Relaxed structures from a DFT study of an N vacancy near the interface of Si3N4 on the polar faces of GaN

They can include metastable forms and reference structures, such as a clean host or a free molecule. Learned potentials proposed many of the starting structures, and made any amorphous part.

A periodic cell (Ga75H21N145Si50, charge -3), relaxed in r2SCAN:
291
Lattice="11.4786 0 0 -0.4415 11.4701 0 -0.2932 -0.2245 23.9293" pbc="T T T"
H 7.185 10.328 0.019
N 10.172 1.212 0.411
N 0.04 6.619 0.53
N 9.185 4.399 0.664
N 6.129 4.975 0.746
N 1.686 0.427 0.834
N 6.984 1.966 0.78
N 3.833 2.713 0.829
N 0.759 3.553 0.825
N 3.055 5.777 0.847
N 2.163 8.858 0.827
N 10.535 9.629 0.774
N 4.31 11.089 0.786
N 8.296 7.357 0.907
N 5.255 8.077 0.883
N 7.406 10.405 1.002
Ga 8.738 2.485 1.243
Ga 10.131 7.832 1.342
Ga 9.227 10.975 1.308
Ga 0.39 1.667 1.356
Ga 5.689 3.17 1.41
Ga 10.947 4.869 1.416
Ga 7.847 5.56 1.445
Ga 4.748 6.26 1.411
Ga 1.78 7.029 1.366
Ga 0.831 10.181 1.387
Ga 6.529 0.284 1.466
Ga 3.368 0.9 1.458
Ga 2.575 4.089 1.457
Ga 3.91 9.339 1.494
Ga 6.99 8.615 1.554
N 0.338 1.754 3.331
N 8.773 2.524 3.265
N 10.951 4.845 3.335
N 1.678 7.103 3.346
N 10.088 7.858 3.305
N 9.199 10.95 3.289
N 6.514 0.216 3.41
N 3.458 0.965 3.404
N 5.635 3.278 3.365
N 2.552 4.021 3.4
N 7.855 5.567 3.367
N 4.796 6.331 3.381
N 3.892 9.378 3.41
N 0.796 10.135 3.359
N 6.979 8.627 3.457
Ga 1.661 0.465 3.988
Ga 10.066 1.254 3.98
Ga 6.996 2.018 3.972
Ga 3.881 2.755 4.03
Ga 0.783 3.525 3.998
Ga 9.191 4.285 3.985
Ga 6.086 5.048 4.025
Ga 3.005 5.824 3.994
Ga -0.07 6.616 4.015
Ga 8.332 7.351 4.018
Ga 2.103 8.876 4.025
Ga 10.507 9.66 3.975
Ga 7.438 10.441 4.011
Ga 5.209 8.098 4.066
Ga 4.325 11.172 4.061
N 10.06 1.254 5.946
N 6.974 2.018 5.942
N 9.188 4.31 5.941
N 10.498 9.672 5.937
N 1.66 0.488 5.957
N 3.875 2.779 5.98
N 0.785 3.548 5.955
N 6.084 5.067 5.971
N 2.994 5.841 5.961
N -0.087 6.615 5.966
N 8.309 7.371 5.963
N 5.194 8.125 6.003
N 2.104 8.904 5.973
N 7.418 10.437 5.964
N 4.313 11.184 6.002
Ga 6.528 0.238 6.605
Ga 3.419 0.999 6.617
Ga 0.345 1.768 6.608
Ga 8.734 2.527 6.585
Ga 5.644 3.279 6.604
Ga 2.548 4.061 6.613
Ga 10.953 4.826 6.6
Ga 7.855 5.583 6.579
Ga 4.753 6.334 6.624
Ga 1.683 7.124 6.616
Ga 10.07 7.902 6.605
Ga 6.971 8.651 6.593
Ga 3.86 9.401 6.631
Ga 0.777 10.181 6.617
Ga 9.182 10.943 6.6
N 8.718 2.548 8.543
N 7.837 5.606 8.522
N 6.947 8.662 8.544
N 6.504 0.238 8.568
N 3.414 1.019 8.568
N 0.339 1.792 8.574
N 5.629 3.287 8.56
N 2.544 4.078 8.578
N 10.959 4.85 8.56
N 4.746 6.34 8.582
N 1.681 7.155 8.568
N 10.061 7.936 8.557
N 3.842 9.404 8.577
N 0.768 10.198 8.583
N 9.16 10.956 8.558
Ga 9.173 4.348 9.138
Ga 8.29 7.392 9.144
Ga 1.657 0.506 9.239
Ga 10.046 1.272 9.177
Ga 6.956 2.021 9.19
Ga 3.859 2.798 9.223
Ga 0.796 3.567 9.242
Ga 6.088 5.065 9.184
Ga 2.966 5.862 9.238
Ga -0.086 6.659 9.168
Ga 5.181 8.136 9.183
Ga 7.396 10.438 9.19
Ga 4.276 11.191 9.188
Ga 2.077 8.936 9.274
Ga 10.491 9.722 9.259
N 10.019 1.286 11.118
N 9.176 4.392 11.07
N 6.098 5.035 11.145
N -0.08 6.708 11.1
N 8.292 7.409 11.069
N 5.174 8.115 11.137
N 4.232 11.156 11.126
N 1.653 0.54 11.174
N 6.96 2.005 11.164
N 3.86 2.813 11.181
N 0.798 3.599 11.243
N 2.947 5.89 11.199
N 2.055 8.975 11.249
N 10.453 9.784 11.249
N 7.364 10.431 11.162
Ga 6.428 0.203 11.723
Ga 8.743 2.607 11.686
Ga 10.943 4.934 11.665
Ga 7.839 5.65 11.748
Ga 4.75 6.307 11.741
Ga 10.047 7.958 11.739
Ga 6.948 8.628 11.733
Ga 3.41 1.015 11.841
Ga 0.308 1.783 11.816
Ga 5.632 3.251 11.782
Ga 3.852 9.365 11.811
Ga 9.072 11.035 11.826
Ga 2.573 4.112 11.933
Ga 1.641 7.193 11.889
Ga 0.737 10.3 12.056
H 3.611 1.057 13.418
H 0.17 1.579 13.352
N 8.956 2.945 13.543
N 6.107 0.02 13.571
N 10.823 5.233 13.617
N 4.973 6.148 13.641
N 9.957 7.832 13.641
N 6.949 8.283 13.628
N 8.085 5.755 13.677
N 2.97 4.279 13.811
N 1.355 7.373 13.825
N 9.029 -0.044 13.917
N 5.596 3.136 13.883
N 3.982 8.792 13.876
H 0.025 4.57 14.02
H 6.574 3.388 14.071
Si 9.178 4.556 14.104
Si 8.374 7.408 14.171
Si 5.44 7.655 14.245
H 4.278 9.716 14.228
Si -0.234 6.893 14.295
H 0.508 2.626 14.408
Si 4.57 4.659 14.364
H 9.329 10.892 14.417
Si 5.651 1.334 14.639
Si 0.909 10.479 14.578
Si 6.974 11.15 14.626
Si 8.887 1.679 14.684
Si 2.324 8.491 14.78
N 0.613 3.341 15.135
N 1.629 0.617 15.309
N 7.314 1.354 15.3
Si 2.229 3.84 15.275
N 10.879 10.413 15.567
N 10.209 1.724 15.797
N 3.397 2.627 15.824
N 9.265 4.233 15.761
N 4.71 0.387 15.934
N 5.694 7.626 15.947
N 8.481 7.821 15.879
N 6.626 10.142 15.939
N -0.368 6.76 16.033
Si 0.006 0.621 16.108
N 4.721 4.767 16.093
Si 3.019 1.027 16.245
Si 10.689 3.349 16.159
H 9.14 5.011 16.398
N 1.994 5.206 16.4
N 2.807 7.994 16.381
Si 7.06 8.553 16.463
Si 9.843 7.576 16.909
Si 4.537 3.257 16.966
Si 4.414 7.881 17.001
Si 5.32 10.813 16.956
H 6.465 2.031 17.084
Si 3.487 5.345 17.221
Si 0.54 5.71 17.152
Si -0.104 10.121 17.248
N 1.525 10.257 17.364
N -0.359 4.152 17.594
N 4.366 9.514 17.637
N 5.721 2.315 17.726
N -0.183 0.246 17.834
H 6.86 6.006 17.836
Si 2.613 9.172 17.794
N 2.536 1.344 17.869
N 10.437 8.883 17.9
N 9.443 6.402 18.09
N 6.907 0.086 18.193
N 3.517 3.941 18.187
N 4.152 6.607 18.154
N 7.142 8.723 18.171
H 2.137 0.521 18.304
H 8.776 2.095 18.581
N 0.67 6.682 18.61
Si 7.975 5.95 18.794
Si 2.682 2.676 18.911
Si 7.427 10.318 18.892
N 9.678 2.157 19.047
Si 10.099 3.837 19.025
Si 5.943 1.228 19.159
Si 10.421 0.633 19.29
N 8.387 4.376 19.326
Si 10.618 6.469 19.372
N 2.249 8.719 19.489
N 9.041 10.621 19.465
Si 10.191 9.26 19.589
Si 6.549 8.084 19.737
Si 4.327 6.215 19.864
N 5.014 -0.117 19.965
N 1.332 2.977 19.96
Si 1.662 7.181 19.997
N 3.855 2.236 20.077
N 10.959 4.92 20.063
N 5.471 4.842 20.169
N 7.547 6.814 20.248
N 2.615 5.772 20.312
N 9.945 7.744 20.295
N 4.955 7.867 20.32
N 6.685 9.714 20.327
N 6.434 2.424 20.373
Si 7.143 3.994 20.431
N 2.185 0.266 20.516
Si 1.154 4.59 20.619
N 0.025 9.844 20.583
Si 1.767 10.003 20.612
Si 4.922 3.309 20.743
Si 3.809 0.695 20.799
Si 4.821 9.692 20.832
Si 1.153 1.544 21.035
N 11.017 0.902 21.059
H -0.344 10.677 21.061
Si 8.747 7.343 21.458
H 0.207 8.18 21.519
N 0.733 7.307 21.577
N 3.186 9.852 21.722
Si 7.306 10.061 21.923
N 8.396 0.25 22.113
N 7.379 4.27 22.164
N 0.788 4.782 22.32
N 9.574 5.99 22.342
N 8.247 8.708 22.314
N 4.522 3.605 22.392
N 5.575 10.128 22.419
H 7.6 0.793 22.468
N 4.113 0.924 22.471
Si 9.847 1.212 22.46
N 1.686 2.259 22.523
N 10.133 2.998 22.492
H 5.504 6.086 22.533
Si -0.142 6.196 22.657
Si 8.984 4.364 22.824
Si 5.795 4.693 22.928
Si 3.434 2.381 23.042
Si 0.384 3.306 23.035
Si 4.089 10.815 22.975
H 1.93 8.635 23.734
H 10.177 9.393 23.681
H 7.95 7.301 23.826
H 4.997 7.909 23.792

A periodic cell (Ga75H21N145Si50, charge -1), relaxed in r2SCAN:
291
Lattice="11.4786 0 0 -0.4415 11.4701 0 -0.2932 -0.2245 23.9293" pbc="T T T"
H 7.191 10.332 0.023
N 10.162 1.222 0.435
N 0.033 6.617 0.549
N 9.187 4.397 0.678
N 6.128 4.979 0.749
N 1.684 0.43 0.849
N 6.989 1.967 0.8
N 3.838 2.713 0.836
N 0.761 3.554 0.834
N 2.163 8.858 0.831
N 10.534 9.631 0.779
N 4.312 11.092 0.791
N 3.052 5.779 0.862
N 8.298 7.355 0.916
N 5.257 8.079 0.888
N 7.409 10.407 1.007
Ga 8.74 2.495 1.235
Ga 10.129 7.835 1.34
Ga 9.225 10.973 1.303
Ga 0.394 1.673 1.357
Ga 5.688 3.177 1.404
Ga 10.951 4.869 1.414
Ga 7.843 5.558 1.443
Ga 4.749 6.261 1.404
Ga 1.78 7.031 1.365
Ga 0.834 10.181 1.383
Ga 6.527 0.281 1.46
Ga 3.372 0.902 1.452
Ga 2.579 4.086 1.456
Ga 6.993 8.617 1.549
Ga 3.912 9.341 1.492
N 0.34 1.756 3.334
N 8.78 2.522 3.262
N 10.953 4.847 3.335
N 1.679 7.104 3.349
N 10.089 7.858 3.305
N 9.202 10.95 3.288
N 6.517 0.214 3.408
N 3.46 0.964 3.404
N 5.639 3.279 3.365
N 2.556 4.02 3.402
N 7.858 5.564 3.369
N 4.799 6.333 3.379
N 3.894 9.378 3.41
N 0.798 10.135 3.358
N 6.984 8.625 3.455
Ga 1.664 0.466 3.98
Ga 10.071 1.253 3.979
Ga 6.997 2.017 3.957
Ga 3.885 2.754 4.024
Ga 0.788 3.528 3.993
Ga 9.195 4.285 3.977
Ga 6.085 5.049 4.02
Ga 3.009 5.825 3.986
Ga -0.067 6.618 4.014
Ga 8.332 7.349 4.012
Ga 2.105 8.876 4.021
Ga 10.511 9.66 3.968
Ga 7.438 10.44 4.002
Ga 5.211 8.098 4.06
Ga 4.326 11.172 4.056
N 1.659 0.488 5.949
N 10.059 1.254 5.939
N 6.978 2.019 5.928
N 0.784 3.55 5.946
N 9.189 4.309 5.929
N 10.496 9.673 5.926
N 3.875 2.779 5.973
N 6.085 5.067 5.963
N 2.995 5.842 5.953
N -0.089 6.616 5.961
N 8.311 7.371 5.954
N 5.195 8.124 5.995
N 2.103 8.905 5.966
N 7.42 10.437 5.952
N 4.314 11.185 5.995
Ga 6.529 0.238 6.595
Ga 3.42 0.999 6.61
Ga 0.346 1.77 6.601
Ga 8.734 2.527 6.581
Ga 5.645 3.278 6.595
Ga 2.55 4.062 6.605
Ga 10.953 4.826 6.593
Ga 7.854 5.583 6.57
Ga 4.754 6.333 6.619
Ga 1.685 7.124 6.612
Ga 10.071 7.904 6.601
Ga 6.971 8.651 6.586
Ga 3.861 9.401 6.625
Ga 0.777 10.18 6.61
Ga 9.181 10.942 6.595
N 8.72 2.547 8.53
N 5.632 3.284 8.545
N 10.958 4.848 8.544
N 7.839 5.604 8.507
N 10.063 7.935 8.545
N 6.948 8.66 8.531
N 9.161 10.954 8.544
N 6.507 0.237 8.553
N 3.414 1.016 8.555
N 0.338 1.791 8.558
N 2.545 4.077 8.563
N 4.748 6.336 8.57
N 1.682 7.153 8.556
N 3.844 9.401 8.564
N 0.766 10.195 8.568
Ga 9.174 4.348 9.133
Ga 8.291 7.391 9.139
Ga 1.657 0.503 9.23
Ga 10.046 1.269 9.171
Ga 6.956 2.02 9.185
Ga 3.86 2.796 9.217
Ga 0.797 3.566 9.235
Ga 6.09 5.061 9.178
Ga 2.967 5.86 9.234
Ga -0.085 6.657 9.163
Ga 5.182 8.134 9.177
Ga 7.397 10.436 9.186
Ga 4.277 11.188 9.181
Ga 2.079 8.935 9.27
Ga 10.489 9.721 9.257
N 10.016 1.285 11.104
N 6.958 2.004 11.149
N 9.175 4.391 11.057
N 6.097 5.031 11.132
N -0.082 6.707 11.087
N 8.29 7.408 11.055
N 5.173 8.114 11.123
N 7.362 10.431 11.148
N 4.233 11.154 11.111
N 1.647 0.538 11.154
N 3.858 2.811 11.167
N 0.796 3.6 11.223
N 2.946 5.888 11.186
N 2.054 8.974 11.235
N 10.446 9.782 11.237
Ga 6.426 0.202 11.72
Ga 8.742 2.606 11.682
Ga 10.941 4.933 11.665
Ga 7.838 5.65 11.745
Ga 4.75 6.306 11.739
Ga 10.045 7.954 11.737
Ga 6.947 8.626 11.728
Ga 3.404 1.009 11.831
Ga 0.308 1.782 11.806
Ga 5.629 3.247 11.782
Ga 3.852 9.363 11.811
Ga 9.069 11.037 11.828
Ga 2.572 4.11 11.931
Ga 1.64 7.192 11.886
Ga 0.734 10.3 12.057
H 0.174 1.58 13.338
H 3.576 1.041 13.4
N 8.956 2.944 13.532
N 6.106 0.018 13.561
N 10.825 5.229 13.608
N 4.974 6.145 13.632
N 9.957 7.83 13.632
N 6.948 8.282 13.616
N 8.085 5.753 13.665
N 2.967 4.276 13.803
N 1.355 7.372 13.813
N 9.034 -0.051 13.894
N 5.596 3.133 13.868
N 3.981 8.794 13.858
H 0.024 4.565 14.019
H 6.574 3.387 14.061
Si 9.178 4.554 14.1
Si 8.373 7.407 14.168
Si 5.439 7.654 14.239
H 4.277 9.716 14.217
Si -0.234 6.89 14.293
H 0.509 2.622 14.412
Si 4.568 4.658 14.362
H 9.332 10.889 14.405
Si 5.661 1.33 14.64
Si 0.907 10.477 14.585
Si 6.977 11.143 14.616
Si 8.891 1.679 14.676
Si 2.322 8.489 14.775
N 0.61 3.343 15.132
N 1.626 0.617 15.306
N 7.32 1.349 15.289
Si 2.227 3.84 15.274
N 10.873 10.414 15.568
N 10.209 1.721 15.791
N 3.397 2.627 15.819
N 9.264 4.231 15.754
N 4.714 0.391 15.925
N 5.691 7.628 15.939
N 8.478 7.817 15.874
N 6.63 10.141 15.934
N -0.369 6.759 16.029
Si 0.004 0.62 16.112
N 4.718 4.765 16.089
Si 3.018 1.029 16.243
Si 10.687 3.348 16.16
H 9.128 5.004 16.394
N 1.992 5.207 16.396
N 2.807 7.995 16.373
Si 7.059 8.551 16.461
Si 9.84 7.573 16.907
Si 4.533 3.256 16.969
Si 4.413 7.881 16.997
Si 5.322 10.813 16.952
H 6.466 2.035 17.092
Si 3.484 5.345 17.219
Si 0.539 5.709 17.152
Si -0.109 10.117 17.249
N 1.521 10.255 17.358
N -0.362 4.149 17.597
N 4.365 9.515 17.633
N 5.717 2.314 17.73
N -0.186 0.245 17.84
H 6.854 6.004 17.843
Si 2.612 9.174 17.791
N 2.536 1.343 17.869
N 10.432 8.88 17.901
N 9.439 6.4 18.089
N 6.906 0.083 18.193
N 3.512 3.941 18.189
N 4.149 6.608 18.153
N 7.14 8.721 18.17
H 2.137 0.518 18.301
H 8.773 2.093 18.613
N 0.667 6.682 18.613
Si 7.972 5.948 18.796
Si 2.676 2.674 18.913
Si 7.425 10.315 18.892
Si 10.1 3.835 19.03
N 9.68 2.155 19.069
Si 5.944 1.224 19.16
Si 10.415 0.626 19.294
N 8.387 4.375 19.333
Si 10.614 6.467 19.37
N 2.247 8.721 19.491
N 9.039 10.617 19.476
Si 10.189 9.255 19.591
Si 6.546 8.081 19.735
Si 4.323 6.216 19.864
N 5.013 -0.119 19.973
N 1.327 2.973 19.971
Si 1.66 7.183 19.999
N 3.845 2.239 20.087
N 10.956 4.921 20.072
N 5.469 4.844 20.181
N 2.611 5.772 20.317
N 7.545 6.814 20.252
N 9.946 7.74 20.301
N 4.952 7.867 20.322
N 6.685 9.711 20.331
N 6.431 2.422 20.38
Si 7.141 3.992 20.432
N 2.181 0.265 20.527
Si 1.153 4.593 20.619
N 0.023 9.842 20.586
Si 1.765 10.002 20.614
Si 4.919 3.309 20.745
Si 3.806 0.696 20.802
Si 4.819 9.687 20.833
Si 1.152 1.543 21.047
N 11.012 0.898 21.094
H -0.349 10.669 21.072
Si 8.744 7.343 21.458
H 0.202 8.184 21.528
N 0.731 7.314 21.594
N 3.184 9.848 21.731
Si 7.306 10.053 21.924
N 8.396 0.247 22.132
N 7.379 4.268 22.173
N 0.788 4.786 22.329
N 8.249 8.705 22.33
N 4.523 3.606 22.4
N 9.572 5.991 22.358
N 5.578 10.123 22.429
H 7.591 0.789 22.468
N 4.112 0.923 22.478
Si 9.832 1.226 22.452
N 1.684 2.258 22.54
N 10.13 3 22.511
H 5.505 6.098 22.545
Si -0.145 6.197 22.656
Si 8.983 4.368 22.828
Si 5.794 4.699 22.921
Si 3.436 2.381 23.042
Si 0.388 3.312 23.039
Si 4.09 10.813 22.971
H 1.932 8.634 23.738
H 10.167 9.387 23.687
H 7.957 7.301 23.834
H 5 7.915 23.797

A periodic cell (Ga75H21N145Si50, net moment 1 μB), relaxed in r2SCAN:
291
Lattice="11.4786 0 0 -0.4415 11.4701 0 -0.2932 -0.2245 23.9293" pbc="T T T"
H 7.187 10.329 0.021
N 10.151 1.23 0.434
N 0.024 6.626 0.542
N 9.176 4.403 0.682
N 1.673 0.437 0.836
N 6.979 1.973 0.79
N 3.827 2.718 0.836
N 0.751 3.564 0.831
N 6.117 4.984 0.754
N 2.154 8.864 0.825
N 10.525 9.638 0.774
N 4.296 11.099 0.788
N 3.044 5.784 0.853
N 8.289 7.359 0.916
N 5.249 8.085 0.884
N 7.399 10.412 1.005
Ga 8.725 2.502 1.241
Ga 10.119 7.843 1.338
Ga 9.216 10.976 1.302
Ga 0.387 1.681 1.355
Ga 5.679 3.179 1.405
Ga 10.941 4.876 1.414
Ga 7.832 5.564 1.448
Ga 4.738 6.268 1.405
Ga 1.772 7.036 1.361
Ga 0.825 10.188 1.377
Ga 6.517 0.286 1.454
Ga 3.358 0.907 1.453
Ga 2.57 4.094 1.456
Ga 6.983 8.621 1.548
Ga 3.902 9.344 1.489
N 0.334 1.759 3.328
N 8.773 2.524 3.26
N 10.947 4.849 3.332
N 1.673 7.105 3.343
N 10.083 7.86 3.3
N 9.196 10.953 3.283
N 6.512 0.217 3.401
N 3.453 0.967 3.4
N 5.634 3.28 3.363
N 2.55 4.022 3.398
N 7.852 5.565 3.37
N 4.793 6.334 3.377
N 3.889 9.38 3.406
N 0.792 10.138 3.351
N 6.979 8.628 3.452
Ga 1.658 0.468 3.975
Ga 10.066 1.255 3.974
Ga 6.991 2.018 3.956
Ga 3.879 2.756 4.02
Ga 0.783 3.53 3.987
Ga 9.189 4.287 3.974
Ga 6.08 5.05 4.016
Ga 3.004 5.826 3.98
Ga -0.072 6.62 4.006
Ga 8.327 7.351 4.007
Ga 2.1 8.878 4.012
Ga 10.505 9.662 3.961
Ga 7.432 10.442 3.996
Ga 4.322 11.174 4.048
Ga 5.207 8.1 4.054
N 1.657 0.488 5.944
N 10.057 1.254 5.933
N 6.977 2.018 5.926
N 0.782 3.548 5.94
N 9.187 4.306 5.927
N 2.995 5.837 5.946
N 8.309 7.369 5.948
N 10.493 9.672 5.919
N 7.418 10.437 5.946
N 3.874 2.778 5.968
N 6.084 5.064 5.96
N -0.092 6.612 5.952
N 5.196 8.122 5.988
N 2.103 8.902 5.959
N 4.314 11.185 5.988
Ga 6.529 0.238 6.588
Ga 3.421 0.998 6.599
Ga 0.344 1.769 6.592
Ga 8.733 2.525 6.576
Ga 5.643 3.276 6.59
Ga 2.549 4.057 6.597
Ga 10.951 4.822 6.585
Ga 7.853 5.581 6.563
Ga 4.754 6.33 6.607
Ga 1.683 7.117 6.592
Ga 10.069 7.9 6.585
Ga 6.971 8.65 6.575
Ga 3.864 9.4 6.607
Ga 0.776 10.178 6.594
Ga 9.179 10.943 6.583
N 6.51 0.234 8.549
N 3.42 1.012 8.546
N 8.723 2.541 8.528
N 5.634 3.279 8.542
N 10.959 4.838 8.539
N 7.842 5.599 8.501
N 1.683 7.136 8.537
N 10.064 7.926 8.531
N 6.954 8.658 8.522
N 3.855 9.399 8.547
N 9.162 10.954 8.535
N 0.341 1.786 8.553
N 2.546 4.067 8.557
N 4.752 6.331 8.56
N 0.77 10.188 8.558
Ga 9.175 4.342 9.126
Ga -0.086 6.647 9.145
Ga 8.293 7.385 9.125
Ga 1.663 0.502 9.205
Ga 10.051 1.266 9.166
Ga 6.96 2.017 9.179
Ga 3.863 2.791 9.21
Ga 0.799 3.56 9.228
Ga 6.092 5.056 9.166
Ga 2.973 5.849 9.215
Ga 5.19 8.127 9.157
Ga 2.091 8.915 9.215
Ga 10.485 9.711 9.222
Ga 7.4 10.434 9.175
Ga 4.281 11.185 9.167
N 8.295 7.403 11.044
N 1.662 0.531 11.142
N 10.028 1.281 11.105
N 6.964 2.002 11.149
N 9.176 4.385 11.053
N 6.102 5.028 11.124
N -0.083 6.694 11.073
N 5.186 8.106 11.106
N 7.372 10.43 11.143
N 4.238 11.149 11.104
N 3.863 2.805 11.166
N 0.799 3.588 11.225
N 2.956 5.873 11.17
N 2.082 8.93 11.183
N 10.445 9.768 11.212
Ga 6.434 0.2 11.709
Ga 8.75 2.602 11.678
Ga 10.942 4.922 11.655
Ga 7.841 5.647 11.733
Ga 4.757 6.302 11.721
Ga 10.047 7.942 11.722
Ga 6.956 8.625 11.711
Ga 3.416 1.004 11.833
Ga 0.317 1.769 11.812
Ga 5.634 3.248 11.77
Ga 1.643 7.16 11.845
Ga 3.866 9.354 11.768
Ga 9.079 11.035 11.818
Ga 2.576 4.102 11.921
Ga 0.77 10.245 11.897
H 0.22 1.554 13.349
H 3.589 1.061 13.403
N 8.981 2.946 13.53
N 6.113 0.03 13.555
N 10.823 5.234 13.605
N 4.977 6.151 13.619
N 9.96 7.839 13.623
N 6.956 8.294 13.605
N 8.086 5.762 13.657
N 2.955 4.301 13.8
N 1.359 7.336 13.78
N 3.985 8.776 13.828
N 9.045 -0.039 13.897
N 5.593 3.148 13.875
H 0.022 4.571 14.009
H 6.569 3.415 14.065
Si 9.177 4.562 14.091
Si 8.376 7.417 14.157
Si 5.459 7.653 14.224
H 4.255 9.704 14.191
Si -0.242 6.893 14.283
H 0.496 2.636 14.407
Si 4.559 4.675 14.361
H 9.35 10.907 14.4
Si 5.681 1.354 14.618
Si 6.983 11.157 14.609
Si 8.9 1.686 14.675
Si 2.377 8.38 14.707
N 0.603 3.343 15.142
N 7.328 1.364 15.282
Si 2.207 3.883 15.269
Si 1.091 10.352 15.266
N 1.659 0.621 15.412
N 10.815 10.476 15.629
N 9.251 4.248 15.748
N 10.199 1.74 15.828
N 3.399 2.705 15.828
N 4.718 0.442 15.914
N 5.705 7.644 15.926
N 8.473 7.838 15.866
N 6.619 10.164 15.93
N -0.383 6.783 16.028
N 4.711 4.825 16.091
Si 0.003 0.673 16.154
Si 10.672 3.374 16.164
Si 3.073 1.129 16.251
N 2.84 7.93 16.324
H 9.096 5.016 16.389
N 1.964 5.227 16.403
Si 7.057 8.577 16.454
Si 9.807 7.563 16.912
Si 5.309 10.844 16.938
Si 4.55 3.324 16.977
Si 4.433 7.888 16.985
N 1.363 10.004 17.044
H 6.461 2.067 17.093
Si 3.459 5.384 17.218
Si 0.511 5.725 17.155
Si -0.304 10.136 17.304
N -0.38 4.168 17.601
N 4.294 9.551 17.568
N 5.712 2.352 17.728
Si 2.567 9.118 17.719
H 6.83 6.012 17.84
N -0.142 0.269 17.924
N 2.581 1.334 17.885
N 10.317 8.882 17.951
N 9.413 6.397 18.094
N 6.874 0.106 18.189
N 3.502 3.974 18.191
N 4.137 6.64 18.157
N 7.1 8.748 18.166
H 2.074 0.568 18.303
H 8.748 2.106 18.635
N 0.629 6.715 18.603
Si 7.941 5.955 18.801
Si 2.683 2.695 18.918
Si 7.391 10.341 18.896
Si 10.077 3.854 19.035
N 9.663 2.173 19.074
Si 5.913 1.252 19.164
N 8.368 4.389 19.342
Si 10.39 0.654 19.358
Si 10.584 6.48 19.378
N 2.162 8.789 19.421
N 9.003 10.648 19.495
Si 10.127 9.267 19.649
Si 6.521 8.101 19.737
Si 4.307 6.236 19.869
N 4.989 -0.108 19.964
N 1.325 2.992 19.963
Si 1.623 7.218 19.98
N 3.85 2.251 20.081
N 10.944 4.937 20.069
N 5.45 4.861 20.185
N 2.586 5.814 20.298
N 7.515 6.831 20.251
N 9.916 7.74 20.324
N 4.92 7.895 20.313
N 6.66 9.73 20.331
N 6.419 2.436 20.385
Si 7.128 4.003 20.445
N 2.156 0.286 20.509
Si 1.139 4.614 20.616
N -0.014 9.861 20.608
Si 1.733 10.029 20.624
Si 3.787 0.708 20.797
Si 4.909 3.326 20.757
Si 4.796 9.707 20.83
Si 1.138 1.567 21.048
N 10.997 0.918 21.107
H -0.376 10.693 21.096
Si 8.709 7.344 21.474
H 0.177 8.203 21.532
N 0.714 7.337 21.58
N 3.152 9.858 21.716
Si 7.278 10.071 21.929
N 8.374 0.262 22.139
N 7.363 4.282 22.18
N 0.776 4.803 22.322
N 8.221 8.719 22.325
N 4.507 3.618 22.405
N 9.554 5.999 22.36
N 5.547 10.136 22.423
H 7.573 0.803 22.487
N 4.084 0.93 22.472
Si 9.809 1.242 22.48
N 1.672 2.276 22.535
N 10.117 3.014 22.511
H 5.488 6.108 22.55
Si -0.16 6.212 22.656
Si 8.968 4.377 22.837
Si 5.779 4.711 22.933
Si 3.422 2.391 23.047
Si 0.375 3.329 23.04
Si 4.063 10.823 22.972
H 1.923 8.637 23.733
H 10.159 9.395 23.681
H 7.941 7.298 23.835
H 4.991 7.917 23.794
